Relaxed structures from a DFT study of Nb at the coincidence interface of Mo(110) with β-Si3N4(0001)

They can include metastable forms and reference structures, such as a clean host or a free molecule. Learned potentials proposed many of the starting structures, and made any amorphous part.

A periodic cell (127 Mo and 1 Nb atoms), relaxed in r2SCAN:
128
Lattice="12.6031 0 0 0 12.6031 0 0 0 12.6031" pbc="T T T"
Nb 0 0 0
Mo 3.159 0.001 0
Mo 6.301 0.001 0
Mo 9.444 0.001 -0.001
Mo -0.001 3.159 0
Mo 3.153 3.155 -0.001
Mo 6.301 3.152 0
Mo 9.449 3.154 0
Mo 0 6.302 0
Mo 3.151 6.302 0
Mo 6.301 6.302 -0.001
Mo 9.451 6.302 0
Mo 0 9.445 0
Mo 3.153 9.45 0
Mo 9.449 9.45 0
Mo 6.301 9.452 0
Mo 1.586 1.587 1.586
Mo 4.729 1.576 1.575
Mo 7.873 1.576 1.575
Mo 11.016 1.587 1.586
Mo 1.575 4.73 1.575
Mo 4.726 4.727 1.575
Mo 7.877 4.727 1.575
Mo 11.027 4.73 1.575
Mo 1.575 7.874 1.575
Mo 4.726 7.877 1.575
Mo 7.877 7.877 1.575
Mo 11.027 7.874 1.575
Mo 1.586 11.017 1.586
Mo 4.729 11.028 1.575
Mo 7.873 11.028 1.575
Mo 11.016 11.017 1.587
Mo 9.453 3.15 3.149
Mo 3.149 3.15 3.149
Mo 3.149 9.454 3.149
Mo 9.453 9.454 3.149
Mo -0.001 0.001 3.159
Mo 3.153 0 3.153
Mo 6.301 0.001 3.151
Mo 9.449 0 3.154
Mo -0.001 3.154 3.153
Mo 6.301 3.152 3.151
Mo -0.001 6.302 3.151
Mo 3.15 6.302 3.151
Mo 6.301 6.302 3.151
Mo 9.452 6.302 3.151
Mo -0.001 9.45 3.153
Mo 6.301 9.453 3.151
Mo 1.575 1.576 4.729
Mo 4.726 1.576 4.726
Mo 7.877 1.576 4.726
Mo 11.027 1.576 4.729
Mo 1.575 4.727 4.726
Mo 4.726 4.728 4.726
Mo 7.876 4.728 4.726
Mo 11.027 4.726 4.726
Mo 1.576 7.877 4.726
Mo 4.727 7.877 4.726
Mo 7.876 7.877 4.727
Mo 11.027 7.877 4.726
Mo 1.575 11.028 4.729
Mo 4.726 11.028 4.726
Mo 7.877 11.028 4.726
Mo 11.027 11.028 4.729
Mo 0 0.001 6.301
Mo 3.151 0.001 6.301
Mo 6.301 0 6.301
Mo 9.451 0.001 6.301
Mo -0.001 3.152 6.301
Mo 3.15 3.152 6.301
Mo 6.301 3.152 6.301
Mo 9.452 3.152 6.301
Mo -0.001 6.302 6.301
Mo 3.151 6.302 6.301
Mo 6.301 6.302 6.301
Mo 9.451 6.302 6.301
Mo -0.001 9.452 6.301
Mo 3.15 9.453 6.301
Mo 6.301 9.452 6.301
Mo 9.452 9.453 6.301
Mo 1.575 1.576 7.873
Mo 4.726 1.576 7.876
Mo 7.877 1.576 7.877
Mo 11.027 1.576 7.873
Mo 1.575 4.727 7.877
Mo 4.727 4.728 7.876
Mo 7.876 4.727 7.876
Mo 11.027 4.727 7.876
Mo 1.575 7.878 7.877
Mo 4.727 7.877 7.876
Mo 7.876 7.877 7.876
Mo 11.027 7.877 7.877
Mo 1.575 11.028 7.873
Mo 4.726 11.028 7.876
Mo 7.877 11.028 7.877
Mo 11.027 11.028 7.873
Mo -0.001 0.001 9.444
Mo 3.153 0.001 9.449
Mo 9.449 0.001 9.449
Mo 0 3.155 9.449
Mo 0 9.45 9.449
Mo 6.301 0.001 9.451
Mo 3.149 3.15 9.453
Mo 6.301 3.152 9.452
Mo 9.453 3.15 9.453
Mo 0 6.302 9.451
Mo 3.151 6.302 9.452
Mo 6.301 6.302 9.451
Mo 9.452 6.302 9.452
Mo 3.149 9.454 9.453
Mo 6.301 9.453 9.452
Mo 9.453 9.454 9.453
Mo 1.587 1.587 11.016
Mo 4.729 1.576 11.027
Mo 7.873 1.576 11.027
Mo 11.016 1.587 11.016
Mo 1.575 4.73 11.027
Mo 4.726 4.727 11.027
Mo 7.877 4.727 11.027
Mo 11.027 4.73 11.027
Mo 1.575 7.874 11.027
Mo 4.726 7.877 11.027
Mo 7.877 7.878 11.027
Mo 11.027 7.874 11.027
Mo 1.586 11.017 11.016
Mo 4.729 11.028 11.027
Mo 7.873 11.028 11.027
Mo 11.016 11.017 11.016

A periodic cell (128 Mo and 1 Nb atoms), relaxed in r2SCAN:
129
Lattice="12.6031 0 0 0 12.6031 0 0 0 12.6031" pbc="T T T"
Mo 3.139 0.015 0.015
Mo 12.595 0.009 0.013
Mo 3.13 3.147 0.019
Mo 6.294 3.067 0.017
Mo 0.004 3.152 0.016
Mo 0.002 6.31 0.017
Mo 3.091 6.318 0.025
Mo 9.535 6.309 0.016
Mo 3.103 9.502 0.005
Mo 6.286 9.509 0.024
Mo 9.456 9.475 0.017
Mo 12.588 9.463 0.014
Mo 6.293 12.599 0.017
Mo 9.451 12.6 0.015
Mo 9.467 3.136 0.073
Mo 5.744 6.867 0.572
Mo 1.567 1.586 1.588
Mo 4.716 1.575 1.593
Mo 7.875 1.565 1.599
Mo 11.021 1.583 1.592
Mo 1.56 4.731 1.595
Mo 4.704 4.677 1.608
Mo 11.039 4.729 1.599
Mo 1.517 7.9 1.607
Mo 7.934 7.903 1.607
Mo 11.029 7.887 1.593
Mo 7.873 11.044 1.594
Mo 11.018 11.036 1.588
Mo 1.543 11.061 1.589
Mo 4.703 11.083 1.607
Mo 7.876 4.729 1.677
Mo 4.419 8.18 1.888
Mo 3.136 0.033 3.175
Mo 6.296 0.016 3.171
Mo 9.445 0.003 3.161
Mo 12.593 0.012 3.156
Mo 6.292 3.147 3.18
Mo 3.146 3.154 3.164
Mo 9.45 3.153 3.171
Mo 12.599 3.158 3.161
Mo 3.104 6.298 3.208
Mo 6.287 6.317 3.217
Mo 9.457 6.31 3.18
Mo 12.589 6.308 3.17
Mo 6.305 9.5 3.204
Mo 9.45 9.457 3.162
Mo 12.57 9.468 3.175
Mo 3.033 9.57 3.277
Mo 1.575 1.589 4.735
Mo 4.721 1.587 4.744
Mo 7.87 1.575 4.731
Mo 11.031 1.571 4.713
Mo 1.572 4.733 4.739
Mo 7.874 4.729 4.749
Mo 11.026 4.731 4.731
Mo 7.873 7.887 4.75
Mo 11.018 7.881 4.742
Mo 7.87 11.031 4.737
Mo 11.012 11.028 4.735
Mo 4.716 4.73 4.75
Mo 1.544 7.882 4.767
Mo 4.704 7.9 4.792
Mo 1.548 11.055 4.763
Mo 4.722 11.06 4.766
Mo 3.154 0.011 6.321
Mo 6.296 0.008 6.319
Mo 9.463 3.139 6.264
Mo 0.02 3.157 6.289
Mo 3.149 3.158 6.314
Mo 6.293 3.152 6.307
Mo 3.14 6.307 6.325
Mo 6.292 6.31 6.307
Mo 9.45 6.309 6.306
Mo 12.595 6.306 6.318
Mo 12.592 9.45 6.322
Mo 3.135 9.468 6.344
Mo 6.296 9.464 6.325
Mo 9.445 9.453 6.313
Mo 0.015 12.587 6.294
Mo 9.444 12.582 6.29
Mo 11.133 1.47 7.779
Mo 7.88 4.722 7.84
Mo 11.062 4.741 7.849
Mo 7.86 1.538 7.851
Mo 1.597 1.571 7.881
Mo 4.717 1.582 7.894
Mo 1.578 4.731 7.886
Mo 4.709 4.728 7.876
Mo 1.567 7.881 7.896
Mo 4.716 7.886 7.886
Mo 7.874 7.892 7.876
Mo 11.021 7.885 7.893
Mo 1.574 11.027 7.901
Mo 4.721 11.036 7.896
Mo 7.871 11.023 7.885
Mo 11.03 11.006 7.881
Mo 9.743 2.858 9.167
Mo 0.045 3.139 9.45
Mo 6.29 6.311 9.378
Mo 9.463 6.364 9.448
Mo 9.463 12.558 9.449
Mo 3.149 0.003 9.469
Mo 6.236 3.138 9.451
Mo 3.138 3.152 9.464
Mo 0.003 6.309 9.462
Mo 3.128 6.31 9.457
Mo 3.146 9.456 9.464
Mo 6.291 9.474 9.458
Mo 9.451 9.464 9.463
Mo 12.6 9.453 9.468
Mo 0.02 12.582 9.467
Mo 6.294 12.599 9.463
Mo 8.429 4.175 10.489
Mo 7.881 1.53 11.033
Mo 1.578 1.576 11.042
Mo 4.711 1.565 11.039
Mo 1.56 4.729 11.04
Mo 4.628 4.729 11.04
Mo 11.075 4.721 11.032
Mo 1.559 7.887 11.041
Mo 4.7 7.902 10.986
Mo 11.036 7.892 11.037
Mo 7.872 7.971 11.039
Mo 1.572 11.031 11.043
Mo 4.716 11.042 11.041
Mo 7.874 11.043 11.039
Mo 11.027 11.024 11.041
Mo 11.063 1.538 11.051
Nb 7.079 5.518 11.828

A periodic cell (89 Mo, 64 N, 1 Nb and 48 Si atoms), relaxed in r2SCAN with the first 43 atoms held:
202
Lattice="0 7.7175 0 -13.6428 0 0 -1.589 -1.1952 25.0863" pbc="T T T"
Mo -8.42 0.877 0.298
Mo -11.044 1.123 0.42
Mo -5.679 1.087 0.377
Mo -12.134 3.573 0.398
Mo -6.43 3.648 0.365
Mo -1.152 3.65 0.389
Mo -9.145 3.692 0.401
Mo -12.894 6.326 0.419
Mo -1.97 6.362 0.403
Mo -0.095 1.065 0.539
Mo -3.803 3.901 0.468
Mo -4.747 6.328 0.488
Mo -2.956 1.171 0.599
Mo -10.226 6.048 0.669
Mo -7.429 6.262 0.733
N -11.529 1.501 22.033
N -2.222 1.028 22.066
N -6.637 1.457 22.091
Si -14.833 2.458 22.116
N -9.056 4.964 22.099
N -4.761 5.199 22.065
N -13.46 5.405 22.12
Si -10.848 -0.092 22.189
Si -8.401 1.648 22.213
Si -4.013 3.615 22.18
N -2.261 3.849 22.215
Si -1.586 5.47 22.223
Si -7.99 6.339 22.232
N -9.079 0.025 22.329
N -4.514 -0.034 23.431
Si -12.052 2.371 23.426
N -13.751 2.521 23.428
Si -2.784 0.249 23.51
Si -5.623 1.343 23.496
Si -12.49 5.491 23.542
Si -5.175 6.053 23.508
N -11.491 -0.788 23.635
N -8.998 2.539 23.582
N -4.45 2.666 23.573
N -11.335 4.028 23.596
Si -9.538 4.213 23.588
N -6.906 6.341 23.62
N -2.11 6.243 23.74
Mo -10.159 2.355 2.577
Mo -7.413 2.398 2.602
Mo -0.175 4.972 2.604
Mo -11.988 7.513 2.643
Mo -6.504 -0.109 2.72
Mo -12.908 2.39 2.697
Mo -4.706 2.436 2.675
Mo -1.978 2.443 2.659
Mo -11.085 4.907 2.682
Mo -8.316 4.922 2.744
Mo -5.598 4.964 2.725
Mo -2.888 5.009 2.678
Mo -9.251 7.546 2.683
Mo -1.077 7.535 2.671
Mo -3.813 7.553 2.681
Mo -13.815 1.112 4.89
Mo -11.08 1.097 4.893
Mo -8.361 1.105 4.884
Mo -5.612 1.117 4.891
Mo -2.888 1.114 4.911
Mo -11.999 3.66 4.891
Mo -9.26 3.659 4.887
Mo -6.521 3.671 4.909
Mo -3.786 3.688 4.914
Mo -1.075 3.697 4.905
Mo -12.899 6.247 4.886
Mo -10.18 6.245 4.896
Mo -7.438 6.252 4.919
Mo -4.713 6.252 4.918
Mo -1.98 6.259 4.911
Mo -12.004 -0.182 7.118
Mo -9.262 -0.177 7.108
Mo -6.525 -0.179 7.143
Mo -3.788 -0.174 7.143
Mo -1.078 -0.176 7.134
Mo -12.909 2.396 7.123
Mo -10.174 2.387 7.103
Mo -7.428 2.399 7.116
Mo -4.704 2.401 7.127
Mo -1.992 2.402 7.144
Mo -13.818 4.962 7.15
Mo -11.091 4.956 7.116
Mo -8.36 4.965 7.112
Mo -5.6 4.975 7.145
Mo -2.89 4.981 7.161
Mo -5.625 1.04 9.328
Mo -11.095 1.122 9.317
Mo -8.349 1.116 9.312
Mo -9.264 3.668 9.327
Mo -6.551 3.691 9.295
Mo -10.178 6.223 9.34
Mo -7.449 6.227 9.336
Mo -12.896 6.251 9.33
Mo -2.903 1.086 9.37
Mo -13.845 1.159 9.365
Mo -11.969 3.658 9.374
Mo -3.8 3.69 9.396
Mo -1.086 3.698 9.393
Mo -4.736 6.234 9.447
Mo -2.017 6.271 9.429
Mo -9.21 -0.151 11.403
Mo -4.777 2.424 11.371
Mo -1.05 -0.174 11.547
Mo -12.028 -0.143 11.466
Mo -7.426 2.414 11.484
Mo -13.598 4.971 11.503
Mo -6.564 -0.101 11.615
Mo -10.211 2.334 11.585
Mo -12.905 2.357 11.587
Mo -8.345 4.836 11.552
Mo -10.993 5.034 11.58
Mo -5.709 5.034 11.643
Mo -2.09 2.269 11.727
Mo -2.868 4.985 11.67
Nb -3.831 -0.129 11.937
N -2.304 0.697 13.185
N -6.801 1.33 13.442
N -11.56 1.412 13.35
N -2.357 3.635 13.367
Si -4.103 3.511 13.49
N -9.128 4.978 13.523
N -4.638 5.198 13.475
Si -1.354 6.095 13.468
Si -10.908 -0.302 13.573
Si -8.539 1.592 13.577
Si -14.301 3.345 13.595
Si -8.012 6.333 13.568
N -9.176 -0.046 13.662
N -13.667 4.998 13.792
N -4.574 0.025 14.644
Si -2.802 0.268 14.824
Si -5.702 1.408 14.815
N -11.361 3.851 14.844
Si -5.239 6.099 14.842
Si -12.04 2.224 14.856
Si -9.611 4.073 14.901
N -13.779 2.465 14.985
N -8.917 2.473 15.013
N -4.622 2.781 14.97
Si -12.439 5.212 15.014
N -6.997 6.266 14.98
N -2.022 6.44 15.009
N -11.454 6.654 15.026
N -2.319 1.092 16.301
N -11.584 1.398 16.339
N -6.62 1.421 16.333
Si -1.219 2.464 16.338
N -2.272 3.883 16.287
N -4.762 5.291 16.33
Si -10.854 -0.201 16.424
N -9.093 -0.014 16.398
Si -8.38 1.603 16.412
Si -4.041 3.676 16.351
N -9.107 4.897 16.374
Si -1.545 5.488 16.385
Si -8.031 6.29 16.404
N -13.428 5.293 16.451
N -4.561 0.018 17.723
Si -2.803 0.213 17.753
Si -5.611 1.437 17.764
Si -12.106 2.267 17.764
N -13.878 2.412 17.785
N -8.856 2.47 17.844
N -4.551 2.85 17.798
N -11.383 3.877 17.798
Si -9.617 4.063 17.816
Si -5.277 6.122 17.778
N -7.042 6.28 17.839
N -2.045 6.337 17.824
Si -12.429 5.296 17.864
N -11.364 6.703 17.872
N -2.286 1.034 19.207
N -11.599 1.439 19.213
N -6.594 1.463 19.222
Si -1.226 2.447 19.222
Si -4.031 3.674 19.25
N -2.27 3.868 19.239
N -4.79 5.268 19.22
Si -10.837 -0.152 19.293
N -9.078 0.023 19.318
Si -8.358 1.632 19.289
N -9.096 4.907 19.252
N -13.43 5.344 19.288
Si -1.56 5.481 19.28
Si -8.033 6.316 19.293
Si -12.1 2.321 20.625
N -13.865 2.449 20.643
N -11.357 -0.964 20.747
N -4.56 0.004 20.674
Si -2.799 0.191 20.651
Si -5.606 1.428 20.662
N -8.859 2.482 20.726
N -4.522 2.815 20.689
N -11.38 3.932 20.714
Si -9.602 4.087 20.704
Si -12.426 5.352 20.711
Si -5.278 6.105 20.669
N -7.036 6.31 20.73
N -2.073 6.306 20.732

A periodic cell (89 Mo, 64 N, 1 Nb and 48 Si atoms), relaxed in r2SCAN with the first 43 atoms held:
202
Lattice="0 7.7175 0 -13.6428 0 0 -1.589 -1.1952 25.0863" pbc="T T T"
Mo -8.42 0.877 0.298
Mo -11.044 1.123 0.42
Mo -5.679 1.087 0.377
Mo -12.134 3.573 0.398
Mo -6.43 3.648 0.365
Mo -1.152 3.65 0.389
Mo -9.145 3.692 0.401
Mo -12.894 6.326 0.419
Mo -1.97 6.362 0.403
Mo -0.095 1.065 0.539
Mo -3.803 3.901 0.468
Mo -4.747 6.328 0.488
Mo -2.956 1.171 0.599
Mo -10.226 6.048 0.669
Mo -7.429 6.262 0.733
N -11.529 1.501 22.033
N -2.222 1.028 22.066
N -6.637 1.457 22.091
Si -14.833 2.458 22.116
N -9.056 4.964 22.099
N -4.761 5.199 22.065
N -13.46 5.405 22.12
Si -10.848 -0.092 22.189
Si -8.401 1.648 22.213
Si -4.013 3.615 22.18
N -2.261 3.849 22.215
Si -1.586 5.47 22.223
Si -7.99 6.339 22.232
N -9.079 0.025 22.329
N -4.514 -0.034 23.431
Si -12.052 2.371 23.426
N -13.751 2.521 23.428
Si -2.784 0.249 23.51
Si -5.623 1.343 23.496
Si -12.49 5.491 23.542
Si -5.175 6.053 23.508
N -11.491 -0.788 23.635
N -8.998 2.539 23.582
N -4.45 2.666 23.573
N -11.335 4.028 23.596
Si -9.538 4.213 23.588
N -6.906 6.341 23.62
N -2.11 6.243 23.74
Mo -10.155 2.354 2.576
Mo -7.411 2.398 2.603
Mo -0.169 4.972 2.603
Mo -11.983 7.512 2.643
Mo -6.499 -0.108 2.716
Mo -12.902 2.389 2.7
Mo -4.703 2.437 2.674
Mo -1.972 2.443 2.656
Mo -11.079 4.907 2.684
Mo -8.312 4.922 2.745
Mo -5.595 4.964 2.725
Mo -2.881 5.009 2.678
Mo -9.249 7.545 2.683
Mo -1.07 7.535 2.671
Mo -3.809 7.553 2.679
Mo -13.804 1.11 4.887
Mo -11.069 1.094 4.902
Mo -8.353 1.106 4.88
Mo -5.606 1.117 4.888
Mo -2.878 1.114 4.907
Mo -11.988 3.66 4.894
Mo -9.252 3.659 4.889
Mo -6.513 3.672 4.908
Mo -3.778 3.689 4.907
Mo -1.063 3.694 4.908
Mo -12.889 6.245 4.891
Mo -10.171 6.246 4.9
Mo -7.435 6.252 4.922
Mo -4.706 6.252 4.913
Mo -1.971 6.259 4.907
Mo -11.991 -0.18 7.119
Mo -9.251 -0.184 7.123
Mo -6.517 -0.179 7.137
Mo -3.781 -0.174 7.136
Mo -1.063 -0.174 7.138
Mo -12.891 2.398 7.129
Mo -10.157 2.383 7.108
Mo -7.422 2.4 7.117
Mo -4.688 2.401 7.119
Mo -1.976 2.403 7.133
Mo -13.803 4.965 7.143
Mo -11.077 4.954 7.125
Mo -8.346 4.961 7.11
Mo -5.592 4.973 7.139
Mo -2.877 4.983 7.151
Mo -5.623 1.048 9.312
Mo -11.079 1.113 9.322
Mo -8.323 1.117 9.321
Mo -6.526 3.69 9.287
Mo -10.151 6.23 9.334
Mo -7.419 6.229 9.347
Mo -2.896 1.084 9.364
Mo -13.831 1.151 9.361
Mo -11.96 3.653 9.38
Mo -9.26 3.674 9.351
Mo -3.783 3.692 9.381
Mo -1.08 3.688 9.38
Mo -12.871 6.233 9.352
Mo -4.723 6.239 9.423
Mo -2 6.265 9.413
Mo -9.183 -0.156 11.4
Mo -4.75 2.423 11.364
Mo -12.017 -0.167 11.467
Mo -1.046 -0.178 11.544
Mo -7.388 2.408 11.495
Mo -8.282 4.841 11.54
Mo -13.653 4.96 11.487
Mo -6.481 -0.093 11.626
Mo -10.174 2.302 11.586
Mo -12.89 2.358 11.576
Mo -3.792 -0.067 11.74
Mo -2.079 2.271 11.725
Mo -5.656 5.031 11.651
Mo -2.864 4.995 11.657
Nb -10.945 4.985 11.777
N -2.355 0.672 13.136
N -11.553 1.416 13.35
N -2.365 3.643 13.363
N -6.789 1.328 13.452
Si -4.11 3.51 13.499
N -9.192 5.007 13.517
N -4.666 5.179 13.502
Si -1.352 6.107 13.468
Si -10.901 -0.283 13.583
Si -8.524 1.602 13.582
Si -14.307 3.355 13.588
Si -8.029 6.332 13.568
N -9.168 -0.031 13.665
N -13.667 5.007 13.789
N -4.603 0.01 14.719
Si -2.845 0.253 14.805
Si -5.703 1.396 14.834
Si -12.048 2.229 14.848
N -11.371 3.865 14.814
Si -9.616 4.082 14.904
Si -5.256 6.092 14.857
N -13.786 2.468 14.975
N -8.912 2.488 15.015
N -4.617 2.764 14.975
Si -12.45 5.228 15.018
N -7.019 6.253 14.981
N -2.04 6.436 15
N -11.462 6.669 15.033
N -2.328 1.084 16.282
N -11.588 1.412 16.335
N -6.631 1.425 16.345
Si -1.23 2.456 16.329
N -2.279 3.879 16.284
N -4.779 5.276 16.34
Si -10.861 -0.189 16.428
N -9.102 -0.004 16.401
Si -8.386 1.612 16.418
Si -4.048 3.668 16.355
N -9.123 4.905 16.377
N -13.439 5.3 16.45
Si -1.559 5.487 16.38
Si -8.044 6.296 16.407
N -4.569 0.014 17.737
Si -2.812 0.213 17.745
Si -5.617 1.432 17.771
Si -12.115 2.273 17.762
N -13.886 2.41 17.778
N -8.865 2.476 17.849
N -4.553 2.841 17.804
N -11.393 3.884 17.791
Si -9.626 4.068 17.819
Si -5.284 6.118 17.782
N -7.05 6.282 17.84
N -2.054 6.335 17.82
Si -12.438 5.304 17.863
N -11.373 6.712 17.872
N -2.289 1.032 19.202
N -11.604 1.445 19.21
N -6.6 1.463 19.228
Si -1.23 2.446 19.219
N -2.274 3.868 19.239
N -4.797 5.263 19.224
Si -10.843 -0.147 19.294
N -9.084 0.026 19.32
Si -8.363 1.636 19.292
Si -4.035 3.671 19.251
N -9.104 4.912 19.254
N -13.436 5.347 19.288
Si -1.567 5.482 19.278
Si -8.038 6.319 19.294
Si -2.801 0.192 20.648
Si -12.103 2.323 20.625
N -13.868 2.449 20.641
N -11.36 -0.962 20.747
N -4.562 0.003 20.676
Si -5.608 1.428 20.663
N -8.863 2.484 20.729
N -4.523 2.813 20.691
N -11.383 3.933 20.713
Si -9.606 4.089 20.705
Si -12.429 5.354 20.709
Si -5.28 6.105 20.67
N -7.038 6.311 20.73
N -2.076 6.306 20.732

A periodic cell (89 Mo, 64 N, 1 Nb and 48 Si atoms), relaxed in r2SCAN with the first 43 atoms held:
202
Lattice="0 7.7175 0 -13.6428 0 0 -1.589 -1.1952 25.0863" pbc="T T T"
Mo -8.42 0.877 0.298
Mo -11.044 1.123 0.42
Mo -5.679 1.087 0.377
Mo -12.134 3.573 0.398
Mo -6.43 3.648 0.365
Mo -1.152 3.65 0.389
Mo -9.145 3.692 0.401
Mo -12.894 6.326 0.419
Mo -1.97 6.362 0.403
Mo -0.095 1.065 0.539
Mo -3.803 3.901 0.468
Mo -4.747 6.328 0.488
Mo -2.956 1.171 0.599
Mo -10.226 6.048 0.669
Mo -7.429 6.262 0.733
N -11.529 1.501 22.033
N -2.222 1.028 22.066
N -6.637 1.457 22.091
Si -14.833 2.458 22.116
N -9.056 4.964 22.099
N -4.761 5.199 22.065
N -13.46 5.405 22.12
Si -10.848 -0.092 22.189
Si -8.401 1.648 22.213
Si -4.013 3.615 22.18
N -2.261 3.849 22.215
Si -1.586 5.47 22.223
Si -7.99 6.339 22.232
N -9.079 0.025 22.329
N -4.514 -0.034 23.431
Si -12.052 2.371 23.426
N -13.751 2.521 23.428
Si -2.784 0.249 23.51
Si -5.623 1.343 23.496
Si -12.49 5.491 23.542
Si -5.175 6.053 23.508
N -11.491 -0.788 23.635
N -8.998 2.539 23.582
N -4.45 2.666 23.573
N -11.335 4.028 23.596
Si -9.538 4.213 23.588
N -6.906 6.341 23.62
N -2.11 6.243 23.74
Mo -10.159 2.356 2.577
Mo -7.413 2.399 2.601
Mo -0.174 4.974 2.602
Mo -11.987 7.514 2.643
Mo -6.505 -0.107 2.717
Mo -12.908 2.391 2.697
Mo -4.707 2.437 2.673
Mo -1.977 2.444 2.657
Mo -11.085 4.908 2.682
Mo -8.317 4.923 2.743
Mo -5.598 4.966 2.723
Mo -2.887 5.009 2.675
Mo -9.252 7.547 2.682
Mo -1.076 7.536 2.67
Mo -3.813 7.554 2.679
Mo -13.812 1.114 4.887
Mo -11.079 1.099 4.894
Mo -8.363 1.107 4.882
Mo -5.612 1.118 4.889
Mo -2.888 1.116 4.907
Mo -11.999 3.663 4.891
Mo -9.26 3.661 4.886
Mo -6.522 3.672 4.907
Mo -3.786 3.691 4.908
Mo -1.074 3.697 4.904
Mo -12.898 6.249 4.885
Mo -10.179 6.247 4.896
Mo -7.441 6.254 4.916
Mo -4.715 6.252 4.912
Mo -1.98 6.262 4.909
Mo -12.001 -0.18 7.114
Mo -9.26 -0.175 7.109
Mo -6.527 -0.176 7.137
Mo -3.789 -0.168 7.142
Mo -1.076 -0.173 7.129
Mo -12.908 2.398 7.123
Mo -10.173 2.389 7.103
Mo -7.43 2.403 7.113
Mo -4.704 2.405 7.12
Mo -1.989 2.408 7.133
Mo -13.817 4.965 7.147
Mo -11.089 4.958 7.118
Mo -8.361 4.966 7.111
Mo -5.603 4.978 7.137
Mo -2.893 4.986 7.153
Mo -5.636 1.048 9.313
Mo -11.093 1.125 9.318
Mo -8.345 1.116 9.315
Mo -9.262 3.671 9.328
Mo -6.549 3.697 9.291
Mo -10.174 6.226 9.342
Mo -7.443 6.232 9.342
Mo -12.89 6.255 9.326
Mo -2.918 1.079 9.356
Mo -13.845 1.159 9.362
Mo -11.97 3.662 9.373
Mo -3.805 3.691 9.386
Mo -1.088 3.703 9.385
Mo -4.744 6.239 9.424
Mo -2.016 6.265 9.418
Mo -9.205 -0.147 11.4
Mo -4.803 2.417 11.379
Mo -1.039 -0.201 11.539
Mo -12.021 -0.137 11.467
Mo -7.424 2.416 11.481
Mo -13.604 4.993 11.491
Mo -6.506 -0.098 11.62
Mo -10.21 2.344 11.584
Mo -12.897 2.361 11.588
Mo -8.337 4.843 11.551
Mo -10.988 5.035 11.585
Mo -5.689 5.044 11.643
Mo -2.898 5.022 11.659
Mo -3.818 -0.111 11.774
Nb -2.12 2.282 11.757
N -2.367 0.651 13.149
N -6.782 1.332 13.442
N -11.548 1.418 13.356
N -2.328 3.668 13.389
Si -4.081 3.513 13.504
N -9.132 4.984 13.52
N -4.658 5.176 13.494
Si -1.356 6.1 13.476
Si -10.897 -0.292 13.576
Si -8.522 1.597 13.576
Si -14.265 3.372 13.606
Si -8.009 6.334 13.57
N -9.164 -0.039 13.658
N -13.646 5.025 13.789
N -4.599 0.007 14.711
Si -2.84 0.241 14.812
Si -5.696 1.397 14.83
N -11.356 3.857 14.847
Si -12.031 2.229 14.862
Si -9.607 4.076 14.901
Si -5.247 6.086 14.857
N -13.768 2.476 14.993
N -8.909 2.477 15.011
N -4.604 2.764 14.975
Si -12.43 5.224 15.018
N -7.005 6.258 14.985
N -2.038 6.425 15.01
N -11.443 6.662 15.028
N -2.32 1.079 16.283
N -11.579 1.402 16.343
N -6.623 1.426 16.341
Si -1.222 2.453 16.336
N -2.271 3.874 16.297
N -4.77 5.273 16.34
Si -10.849 -0.196 16.428
N -9.091 -0.01 16.4
Si -8.379 1.607 16.415
Si -4.039 3.665 16.358
N -9.11 4.899 16.376
N -13.427 5.3 16.45
Si -1.548 5.481 16.387
Si -8.033 6.291 16.407
N -4.562 0.012 17.735
Si -2.804 0.209 17.746
Si -5.612 1.431 17.77
Si -12.108 2.268 17.766
N -13.88 2.405 17.785
N -8.86 2.472 17.847
N -4.548 2.839 17.806
N -11.387 3.879 17.8
Si -9.62 4.064 17.817
Si -5.278 6.116 17.782
N -7.043 6.279 17.842
N -2.047 6.332 17.824
Si -12.43 5.299 17.864
N -11.363 6.705 17.873
N -2.286 1.031 19.203
N -11.6 1.44 19.214
N -6.596 1.461 19.226
Si -1.227 2.444 19.222
N -2.27 3.866 19.244
N -4.792 5.262 19.225
Si -10.838 -0.151 19.295
N -9.079 0.023 19.32
Si -8.359 1.633 19.291
Si -4.03 3.669 19.253
N -9.098 4.909 19.254
N -13.431 5.345 19.289
Si -1.562 5.48 19.281
Si -8.034 6.317 19.294
Si -2.8 0.191 20.649
Si -12.101 2.321 20.626
N -13.866 2.448 20.643
N -11.357 -0.964 20.748
N -4.561 0.002 20.676
Si -5.606 1.427 20.663
N -8.86 2.483 20.728
N -4.522 2.812 20.692
N -11.381 3.932 20.716
Si -9.603 4.088 20.704
Si -12.426 5.352 20.71
Si -5.278 6.104 20.669
N -7.036 6.31 20.731
N -2.074 6.305 20.733
